Relaxed crystal structures

Li3Co2O5 (P-1), relaxed in r2SCAN+U:
{"group": "P-1", "cell": {"a": 4.916, "b": 5.684, "c": 6.243, "alpha": 102.67, "beta": 74.8, "gamma": 107.27}, "sites": [["Co", "2i", 0.0015, 0.746, -0.0008], ["Co", "2i", 0.8021, 0.0527, 0.3998], ["Li", "2i", 0.5882, 0.3638, 0.8064], ["Li", "2i", 0.7899, 0.5421, 0.4019], ["Li", "2i", 0.5892, 0.839, 0.8037], ["O", "2i", 0.2717, 0.5483, 0.9143], ["O", "2i", 0.2711, 0.0421, 0.8937], ["O", "2i", 0.0683, 0.8623, 0.3136], ["O", "2i", 0.9298, 0.6762, 0.7061], ["O", "2i", 0.5044, 0.2208, 0.5002]]}

Li2Co2O5 (P-1), relaxed in r2SCAN+U:
{"group": "P-1", "cell": {"a": 4.993, "b": 5.617, "c": 6.156, "alpha": 103.21, "beta": 74.89, "gamma": 105.7}, "sites": [["Co", "2i", 0.0111, 0.7468, -0.0071], ["Co", "2i", 0.7966, 0.0467, 0.4017], ["Li", "2i", 0.5795, 0.3349, 0.8161], ["Li", "2i", 0.7646, 0.5438, 0.4173], ["O", "2i", 0.2565, 0.5402, 0.9248], ["O", "2i", 0.2567, 0.0485, 0.8975], ["O", "2i", 0.0521, 0.8457, 0.3129], ["O", "2i", 0.9552, 0.6793, 0.7062], ["O", "2i", 0.506, 0.2218, 0.5119]]}
